Relaxed surfaces of ScGe2 (Cmcm)

Miller indices refer to the conventional cell with roughly a = 3.9 Å, b = 15.1 Å, c = 3.8 Å. A slab's termination, or an adsorbate's site, needn't be the most stable one. Unless it was free, the lattice is the bulk crystal's, which may come from another functional.

A (111) slab (20 Ge and 10 Sc atoms), relaxed in r2SCAN+rVV10:
30
Lattice="5.3959 0 0 -1.3752 7.616 0 0 0 28.1655" pbc="T T F"
Ge 3.533 7.477 7.872
Ge 4.759 2.332 8.136
Sc 2.079 0.889 8.532
Ge 1.993 6.044 9.142
Sc -0.689 5.234 9.229
Ge 0.837 2.927 10.181
Ge 3.354 2.868 10.183
Sc 4.825 0.447 10.918
Ge 0.759 7.405 10.956
Sc 2.137 4.839 11.784
Ge -0.573 5.523 11.965
Ge 0.782 2.339 12.709
Ge 3.525 2.38 12.739
Ge 3.492 6.933 13.57
Sc 0.795 7.594 13.73
Sc -0.48 4.294 14.435
Ge 2.219 4.956 14.595
Ge 3.562 1.892 15.426
Ge 0.909 1.933 15.456
Ge 0.888 6.365 16.201
Sc 3.574 7.049 16.381
Sc 2.262 3.825 17.247
Ge -0.443 4.483 17.209
Ge 0.854 1.345 17.984
Ge 3.733 1.404 17.982
Sc 1.004 6.654 18.937
Ge 3.718 5.844 19.023
Sc -0.389 3.383 19.634
Ge 2.328 1.94 20.029
Ge 2.178 4.411 20.293

A (131) slab (20 Ge and 10 Sc atoms), relaxed in r2SCAN+rVV10:
30
Lattice="5.3959 0 0 1.2702 8.518 0 0 0 24.7822" pbc="T T F"
Ge 3.45 6.549 7.355
Ge 3.569 1.058 7.619
Ge 0.803 0.949 7.718
Sc 4.734 3.696 7.656
Ge 2.068 4.477 7.714
Sc 6.105 6.999 7.804
Sc 2.144 2.406 9.812
Ge 6.153 5.094 9.82
Ge 4.747 8.346 9.938
Ge 2.055 8.273 10.044
Ge 4.825 2.966 10.243
Sc 3.431 5.718 10.181
Ge 3.521 3.826 12.245
Sc 4.882 1.069 12.282
Ge 4.839 6.988 12.35
Ge 2.142 7.034 12.433
Ge 2.19 1.678 12.537
Sc 0.829 4.435 12.501
Ge 0.886 2.538 14.54
Sc 3.55 8.304 14.601
Ge 4.926 5.749 14.738
Ge 2.235 5.676 14.844
Ge 4.954 0.41 14.962
Sc 3.568 3.098 14.97
Sc 6.273 7.023 16.978
Ge 3.643 1.027 17.068
Sc 0.977 1.808 17.127
Ge 4.908 4.555 17.064
Ge 2.142 4.446 17.164
Ge 3.532 7.473 17.427

A (130) slab (20 Ge and 10 Sc atoms), relaxed in r2SCAN+rVV10:
30
Lattice="3.7782 0 0 0 9.4646 0 0 0 28.6592" pbc="T T F"
Ge 0.945 0.707 7.514
Ge 0.945 6.432 7.526
Sc 0.945 3.472 7.831
Ge 2.834 5.275 8.62
Sc 2.834 8.247 8.762
Ge 2.834 1.681 8.922
Ge 0.945 2.908 10.575
Sc 0.945 5.82 10.653
Ge 0.945 8.888 10.718
Ge 2.834 7.544 11.758
Sc 2.834 1.15 11.888
Ge 2.834 4.077 12.077
Ge 0.945 5.256 13.52
Sc 0.945 8.174 13.708
Ge 0.945 1.794 13.82
Ge 2.834 0.447 14.839
Sc 2.834 3.531 14.951
Ge 2.834 6.449 15.139
Ge 0.945 7.628 16.582
Sc 0.945 1.09 16.771
Ge 0.945 4.161 16.901
Ge 2.834 2.817 17.941
Sc 2.834 5.884 18.007
Ge 2.834 8.797 18.085
Ge 0.945 0.559 19.737
Sc 0.945 3.457 19.897
Ge 0.945 6.43 20.039
Sc 2.834 8.233 20.828
Ge 2.834 1.533 21.145
Ge 2.834 5.272 21.133

A (021) slab (20 Ge and 10 Sc atoms), relaxed in r2SCAN+rVV10:
30
Lattice="3.8525 0 0 1.9262 8.394 0 0 0 30.8396" pbc="T T F"
Ge 3.853 5.863 7.429
Ge 3.855 2.057 7.891
Sc 1.927 7.63 8.425
Sc 1.928 4.127 8.744
Ge 1.929 1.194 9.345
Ge 3.854 6.096 9.866
Ge 3.853 3.74 10.767
Ge 3.854 0.396 11.19
Sc 1.928 5.956 11.879
Sc 1.926 2.335 12.211
Ge 3.853 7.891 12.891
Ge 3.853 4.445 13.232
Ge 3.852 2.108 14.195
Ge 1.926 7.102 14.564
Sc 1.927 4.251 15.251
Sc 1.926 0.634 15.589
Ge 3.853 6.176 16.275
Ge 3.853 2.776 16.645
Ge 3.852 0.439 17.608
Ge 1.926 5.387 17.949
Sc 1.926 2.55 18.629
Sc 3.851 7.322 18.961
Ge 3.851 4.488 19.649
Ge 3.852 1.144 20.072
Ge 1.924 7.182 20.974
Ge 1.923 3.691 21.495
Sc 1.925 0.757 22.095
Sc 3.852 5.648 22.415
Ge 3.85 2.827 22.948
Ge 1.926 7.415 23.411

A (151) slab (24 Ge and 12 Sc atoms), relaxed in r2SCAN+rVV10:
36
Lattice="5.3959 0 0 -1.4803 10.0827 0 0 0 26.809" pbc="T T F"
Ge 3.362 5.707 7.769
Sc 0.677 5.318 8.115
Ge -0.603 7.829 8.444
Ge 1.998 7.882 8.393
Sc 2.058 0.335 8.994
Ge 0.845 2.889 9.175
Ge 4.744 0.997 9.263
Sc 3.5 3.568 9.883
Ge -0.62 6.145 10.448
Ge 2.147 6.125 10.37
Sc 3.427 8.687 10.848
Ge 0.724 9.19 11.394
Ge 3.495 1.308 11.505
Sc 0.775 1.778 11.903
Ge -0.569 4.248 12.375
Ge 2.134 4.294 12.435
Sc 0.769 6.839 12.915
Ge 3.479 7.352 13.325
Ge -0.623 9.526 13.484
Sc 2.087 10.038 13.894
Ge 2.202 2.501 14.374
Ge 4.905 2.546 14.434
Sc 3.561 5.017 14.906
Ge 0.841 5.486 15.304
Ge 2.131 7.687 15.415
Sc -0.572 8.19 15.961
Ge 4.956 0.65 16.361
Ge 2.189 0.67 16.439
Sc 0.836 3.226 16.926
Ge -0.409 5.797 17.546
Ge 3.491 3.905 17.634
Sc 2.278 6.459 17.815
Ge 0.858 8.995 18.416
Ge 3.459 9.048 18.365
Sc 3.659 1.476 18.694
Ge 0.974 1.087 19.04

A (171) slab (28 Ge and 14 Sc atoms), relaxed in r2SCAN+rVV10:
42
Lattice="5.3959 0 0 1.1651 12.0548 0 0 0 26.6029" pbc="T T F"
Ge 3.287 8.542 8.125
Ge 2.091 0.543 8.243
Sc 5.985 8.196 8.411
Sc 1.979 3.265 8.498
Ge 4.65 3.659 8.748
Ge 0.702 5.619 9.046
Ge 1.861 10.632 9.141
Ge 4.676 10.632 9.105
Sc 3.386 6.174 9.831
Sc 4.789 1.094 9.981
Ge 2.097 1.602 10.638
Ge 2.012 8.53 10.839
Ge 4.659 8.565 10.876
Ge 3.439 3.677 11.062
Sc 0.7 4.072 11.543
Sc 3.301 10.998 11.672
Ge 6.002 11.425 12.211
Ge 4.715 6.444 12.42
Ge 2.022 6.459 12.469
Ge 0.714 1.498 12.71
Sc 3.438 1.908 13.202
Sc 6.084 8.906 13.401
Ge 3.411 9.316 13.893
Ge 2.103 4.355 14.134
Ge 4.807 4.37 14.183
Ge 4.684 11.443 14.392
Sc 1.99 11.87 14.931
Sc 3.425 6.742 15.06
Ge 6.082 7.136 15.541
Ge 4.862 2.249 15.727
Ge 2.114 2.283 15.764
Ge 2.029 9.211 15.965
Sc 4.733 9.719 16.622
Sc 0.74 4.64 16.772
Ge 2.265 0.181 17.461
Ge 4.845 0.182 17.498
Ge 3.424 5.195 17.557
Ge 4.872 7.154 17.855
Sc 2.147 7.549 18.105
Sc 3.537 2.617 18.192
Ge 2.035 10.27 18.36
Ge 0.839 2.271 18.478

A (150) slab (20 Ge and 10 Sc atoms), relaxed in r2SCAN+rVV10:
30
Lattice="3.7782 0 0 0 12.2042 0 0 0 25.6926" pbc="T T F"
Ge 0.945 8.029 7.299
Ge 2.834 0.569 7.763
Sc 2.834 9.963 8.115
Ge 0.945 2.245 8.342
Sc 0.945 5.079 8.351
Ge 2.834 7.067 8.573
Ge 0.945 11.207 9.699
Ge 2.834 3.678 9.938
Sc 2.834 0.924 10.537
Sc 0.945 8.138 10.471
Ge 0.945 5.26 11.097
Ge 2.834 10.081 11.074
Ge 0.945 2.024 12.199
Ge 2.834 6.811 12.264
Sc 0.945 11.184 12.785
Sc 2.834 3.973 12.908
Ge 0.945 8.347 13.429
Ge 2.834 0.93 13.493
Ge 0.945 5.076 14.618
Ge 2.834 9.897 14.596
Sc 0.945 2.029 15.156
Sc 2.834 7.02 15.222
Ge 0.945 11.48 15.755
Ge 2.834 3.951 15.993
Ge 0.945 8.091 17.12
Sc 2.834 10.079 17.341
Ge 2.834 0.708 17.35
Sc 0.945 5.194 17.577
Ge 0.945 2.385 17.929
Ge 2.834 7.128 18.394

A (010) slab (8 Ge and 4 Sc atoms), relaxed in r2SCAN+rVV10 with the first 4 atoms held:
12
Lattice="3.7782 0 0 0 3.8525 0 0 0 27.7074" pbc="T T F"
Ge 0.945 1.926 12.063
Sc 2.834 0 12.762
Ge 2.834 1.926 14.946
Ge 0.945 0 14.994
Ge 2.834 0 7.397
Ge 0.945 1.926 7.444
Sc 0.945 0 9.686
Ge 2.834 1.926 10.342
Sc 0.945 1.926 17.173
Ge 2.834 0 17.779
Ge 0.945 0 19.634
Sc 2.834 1.926 19.909

A (031) slab (28 Ge and 14 Sc atoms), relaxed in r2SCAN+rVV10:
42
Lattice="3.8525 0 0 0 18.7939 0 0 0 26.463" pbc="T T F"
Ge 0 5.042 7.558
Sc 1.926 3.225 8.454
Ge 1.926 0.442 8.845
Sc 1.926 6.562 8.927
Ge 1.926 9.515 8.988
Ge 1.926 13.35 9.015
Ge 0 4.694 10.015
Sc 0 11.425 9.985
Ge 0 17.835 10.047
Ge 0 8.292 10.075
Ge 0 2.051 10.158
Sc 0 14.939 10.252
Ge 1.926 13.158 11.449
Ge 1.926 16.605 11.666
Sc 1.926 0.612 11.75
Ge 1.926 7.294 11.809
Ge 1.926 10.687 11.912
Sc 1.926 4.452 11.991
Ge 0 2.545 12.652
Sc 0 9.043 13.081
Ge 0 15.473 13.1
Ge 0 6.165 13.363
Sc 0 12.594 13.382
Ge 0 0.299 13.811
Sc 1.926 17.186 14.472
Ge 1.926 10.95 14.551
Sc 1.926 2.231 14.713
Ge 1.926 14.344 14.654
Ge 1.926 5.033 14.797
Ge 1.926 8.479 15.014
Sc 0 6.699 16.211
Ge 0 0.793 16.305
Ge 0 3.803 16.416
Ge 0 13.346 16.387
Ge 0 16.944 16.448
Sc 0 10.212 16.478
Ge 1.926 8.287 17.448
Ge 1.926 12.123 17.475
Sc 1.926 15.076 17.536
Ge 1.926 2.402 17.618
Sc 1.926 18.413 18.009
Ge 0 16.595 18.905

A (031) slab (44 Ge and 22 Sc atoms), relaxed in r2SCAN+rVV10:
66
Lattice="3.8525 0 0 0 18.7939 0 0 0 32.4904" pbc="T T F"
Ge 0 5.064 7.518
Sc 1.926 3.254 8.45
Sc 1.926 6.635 8.841
Ge 1.926 9.543 8.818
Ge 1.926 0.496 8.864
Ge 1.926 13.387 9.016
Ge 0 4.798 9.979
Ge 0 8.386 10.009
Sc 0 11.428 9.967
Ge 0 17.87 10.037
Ge 0 2.209 10.256
Sc 0 14.963 10.292
Ge 1.926 13.172 11.448
Sc 1.926 0.705 11.701
Ge 1.926 16.649 11.676
Ge 1.926 7.293 11.753
Sc 1.926 4.418 11.938
Ge 1.926 10.688 11.901
Ge 0 2.609 12.835
Sc 0 9.036 13.062
Ge 0 6.143 13.243
Ge 0 15.522 13.164
Sc 0 12.62 13.396
Ge 0 0.196 13.571
Ge 1.926 10.916 14.46
Sc 1.926 17.262 14.546
Ge 1.926 14.336 14.725
Ge 1.926 5.018 14.757
Sc 1.926 2.097 14.905
Ge 1.926 8.44 14.977
Ge 0 0.412 16.053
Sc 0 6.745 16.09
Ge 0 3.813 16.223
Ge 0 13.267 16.267
Sc 0 10.336 16.401
Ge 0 16.669 16.437
Ge 1.926 8.64 17.513
Sc 1.926 14.984 17.586
Ge 1.926 12.062 17.734
Ge 1.926 2.744 17.766
Sc 1.926 18.612 17.945
Ge 1.926 6.165 18.031
Ge 0 16.885 18.919
Sc 0 4.461 19.095
Ge 0 10.938 19.247
Ge 0 1.558 19.326
Sc 0 8.045 19.428
Ge 0 14.472 19.655
Ge 1.926 6.393 20.589
Sc 1.926 12.662 20.552
Ge 1.926 9.787 20.737
Ge 1.926 0.431 20.814
Sc 1.926 16.376 20.789
Ge 1.926 3.909 21.042
Sc 0 2.118 22.198
Ge 0 14.871 22.235
Sc 0 5.652 22.523
Ge 0 8.695 22.482
Ge 0 12.283 22.511
Ge 0 18.005 22.453
Ge 1.926 3.694 23.474
Sc 1.926 10.445 23.649
Ge 1.926 16.584 23.626
Ge 1.926 7.537 23.673
Sc 1.926 13.827 24.04
Ge 0 12.017 24.972

A (172) slab (32 Ge and 16 Sc atoms), relaxed in r2SCAN+rVV10:
48
Lattice="8.5814 0 0 -3.5251 9.5617 0 0 0 24.9548" pbc="T T F"
Ge 4.787 6.187 7.301
Sc -3.019 8.899 7.647
Ge 3.837 2.433 7.966
Ge -0.348 9.462 7.967
Sc 6.283 3.813 8.314
Ge -1.578 6.586 8.4
Ge 1.113 7.226 8.638
Ge -0.481 1.649 8.689
Sc 5.719 0.411 8.92
Ge 0.418 3.833 9.181
Ge 3.741 7.582 9.238
Sc 2.995 4.838 9.455
Sc 2.008 1.444 10.081
Ge 4.622 2.525 10.337
Ge -2.325 8.198 10.269
Ge 5.48 4.867 10.69
Ge 0.283 8.668 10.689
Sc -0.541 5.925 10.858
Sc 7.213 2.458 11.372
Ge 2.814 9.271 11.544
Ge 1.182 3.569 11.621
Ge 2.009 5.95 11.885
Ge 0.349 0.249 12.148
Sc 4.552 7.01 12.201
Ge 2.912 0.72 12.807
Sc 3.765 3.52 12.754
Ge 6.308 4.58 13.07
Ge -1.446 6.961 13.334
Ge 5.503 1.26 13.411
Sc 1.104 8.072 13.583
Sc 0.277 4.605 14.097
Ge -0.547 1.862 14.266
Ge 2.837 5.664 14.264
Ge 3.696 8.006 14.618
Ge 2.061 2.333 14.686
Sc -2.272 9.086 14.873
Sc 5.322 5.693 15.5
Ge 4.576 2.948 15.717
Ge -0.682 6.698 15.774
Sc 6.123 0.558 16.035
Ge 7.204 3.305 16.317
Ge 0.217 8.881 16.266
Ge 1.314 3.945 16.555
Sc 2.034 6.718 16.641
Ge 0.083 1.069 16.988
Ge 4.48 8.098 16.989
Sc 2.755 1.632 17.308
Ge 3.53 4.344 17.654

A (0 12 1) slab (36 Ge and 18 Sc atoms), relaxed in r2SCAN+rVV10:
54
Lattice="3.8525 0 0 1.9262 23.876 0 0 0 25.5335" pbc="T T F"
Ge 1.926 3.658 7.547
Ge 1.926 15.261 7.473
Sc 3.852 1.739 7.783
Ge 1.926 5.948 8.418
Ge 3.852 13.701 8.55
Ge 3.852 23.857 8.646
Sc 3.852 7.785 8.773
Ge 3.852 16.422 8.783
Sc 1.926 21.941 8.94
Ge 1.926 12.024 9.543
Sc 3.852 4.398 9.719
Ge 1.926 2.367 9.793
Ge 3.852 20.207 9.775
Ge 3.852 10.346 9.924
Sc 1.926 18.196 9.944
Ge 1.926 8.563 10.703
Sc 1.926 14.649 10.767
Sc 3.852 0.706 10.992
Ge 3.852 22.579 10.954
Ge 3.852 16.623 11.304
Ge 3.852 6.765 11.381
Ge 1.926 4.972 11.812
Ge 3.852 13.122 12.08
Ge 3.852 18.992 12.078
Sc 1.926 20.973 12.135
Sc 1.926 11.052 12.211
Ge 3.852 3.172 12.542
Ge 1.926 1.42 12.992
Sc 1.926 17.416 13.322
Sc 1.926 7.495 13.398
Ge 3.852 9.476 13.455
Ge 3.852 15.345 13.454
Ge 1.926 23.496 13.721
Ge 3.852 11.845 14.23
Ge 3.852 21.703 14.153
Sc 1.926 3.886 14.541
Ge 3.852 5.889 14.58
Sc 1.926 13.818 14.766
Ge 1.926 19.905 14.83
Sc 1.926 10.272 15.589
Ge 3.852 18.121 15.609
Ge 3.852 2.225 15.74
Sc 1.926 0.193 15.815
Ge 3.852 8.26 15.759
Ge 1.926 16.444 15.99
Sc 1.926 6.527 16.594
Ge 3.852 12.046 16.751
Sc 3.852 20.682 16.76
Ge 3.852 4.61 16.887
Ge 3.852 14.767 16.983
Ge 1.926 22.52 17.115
Sc 1.926 2.853 17.751
Ge 3.852 0.933 17.987
Ge 1.926 13.207 18.061

A (0 12 1) slab (56 Ge and 28 Sc atoms), relaxed in r2SCAN+rVV10:
84
Lattice="3.8525 0 0 1.9262 23.876 0 0 0 31.4641" pbc="T T F"
Ge 1.925 3.636 7.54
Ge 1.926 15.245 7.465
Sc 3.851 1.72 7.754
Ge 1.926 5.927 8.43
Ge 3.853 13.7 8.549
Ge 3.851 23.848 8.631
Sc 3.852 7.77 8.748
Ge 3.853 16.427 8.743
Sc 1.925 21.944 8.935
Ge 1.925 12.063 9.634
Sc 3.852 4.37 9.71
Ge 1.926 2.341 9.766
Ge 3.85 10.345 9.835
Ge 3.852 20.208 9.762
Sc 1.925 18.219 9.924
Ge 1.926 8.564 10.679
Sc 1.926 14.628 10.795
Ge 3.852 22.574 10.947
Sc 3.852 0.708 10.992
Ge 3.852 16.65 11.257
Ge 3.852 6.779 11.361
Ge 1.926 4.951 11.809
Ge 3.852 19.007 12.054
Sc 1.925 11.016 12.22
Ge 3.851 13.091 12.198
Sc 1.926 20.992 12.166
Ge 3.852 3.185 12.529
Ge 1.926 1.395 13.033
Sc 1.926 17.409 13.346
Sc 1.926 7.472 13.389
Ge 3.851 9.47 13.449
Ge 3.853 15.363 13.369
Ge 1.926 23.48 13.693
Ge 3.853 21.7 14.219
Ge 3.853 11.81 14.407
Sc 1.926 13.8 14.543
Sc 1.926 3.875 14.563
Ge 3.852 5.892 14.633
Ge 1.926 19.909 14.862
Ge 3.853 18.102 15.407
Ge 3.853 8.213 15.637
Sc 1.926 10.234 15.714
Sc 1.926 0.298 15.75
Ge 3.852 2.319 15.827
Ge 1.926 16.306 16.057
Ge 3.853 14.499 16.602
Ge 3.853 4.64 16.832
Sc 1.926 6.657 16.901
Sc 3.853 20.608 16.921
Ge 1.926 22.599 17.057
Ge 1.926 12.708 17.245
Ge 3.853 10.928 17.771
Ge 3.854 1.063 18.015
Sc 1.927 3.06 18.075
Sc 3.853 16.999 18.118
Ge 1.926 19.045 18.095
Ge 1.926 9.137 18.431
Ge 3.853 7.347 18.935
Sc 3.853 23.392 19.244
Sc 3.853 13.416 19.298
Ge 1.927 21.317 19.266
Ge 1.926 15.401 19.411
Ge 1.927 5.581 19.655
Ge 3.853 3.753 20.104
Ge 1.927 17.758 20.207
Sc 3.853 9.824 20.472
Ge 1.927 11.834 20.517
Sc 3.853 19.78 20.669
Ge 1.927 1.968 20.785
Sc 3.853 16.189 21.54
Ge 3.855 0.187 21.629
Ge 1.927 8.191 21.698
Ge 1.927 14.2 21.702
Sc 3.853 6.162 21.754
Ge 3.854 22.345 21.83
Sc 3.853 12.464 22.529
Sc 3.853 2.762 22.716
Ge 1.926 17.981 22.721
Ge 1.927 10.56 22.833
Ge 1.926 20.708 22.915
Ge 1.927 4.605 23.034
Sc 3.854 8.812 23.71
Ge 1.928 6.896 23.925
Ge 3.852 19.163 23.999

A (190) slab (28 Ge and 14 Sc atoms), relaxed in r2SCAN+rVV10:
42
Lattice="3.7782 0 0 0 18.8871 0 0 0 25.6182" pbc="T T F"
Ge 0.945 15.999 7.37
Ge 2.834 5.216 7.588
Sc 2.834 18.015 7.77
Ge 0.945 6.41 8.548
Ge 0.945 0.882 8.753
Ge 2.834 15.479 8.925
Sc 0.945 13.529 9.095
Sc 2.834 2.925 9.164
Ge 2.834 9.182 9.579
Ge 0.945 10.831 9.675
Ge 2.834 0.23 10.406
Sc 0.945 17.034 10.396
Ge 0.945 4.421 10.479
Sc 2.834 6.553 10.588
Ge 2.834 12.532 10.954
Ge 0.945 14.393 11.721
Sc 0.945 1.681 11.865
Ge 2.834 3.75 12.045
Ge 0.945 8.001 12.028
Sc 2.834 10.025 12.254
Ge 2.834 16.153 12.455
Ge 0.945 18.001 13.163
Sc 0.945 5.242 13.365
Ge 2.834 7.266 13.59
Ge 0.945 11.517 13.573
Sc 2.834 13.586 13.753
Ge 2.834 0.874 13.897
Ge 0.945 2.735 14.664
Sc 0.945 8.714 15.03
Ge 2.834 10.846 15.14
Ge 0.945 15.037 15.212
Sc 2.834 17.12 15.222
Ge 2.834 4.435 15.944
Ge 0.945 6.085 16.039
Sc 2.834 1.738 16.523
Sc 0.945 12.342 16.454
Ge 0.945 18.675 16.693
Ge 2.834 14.385 16.865
Ge 2.834 8.856 17.07
Sc 0.945 16.139 17.848
Ge 0.945 10.051 18.03
Ge 2.834 18.155 18.248
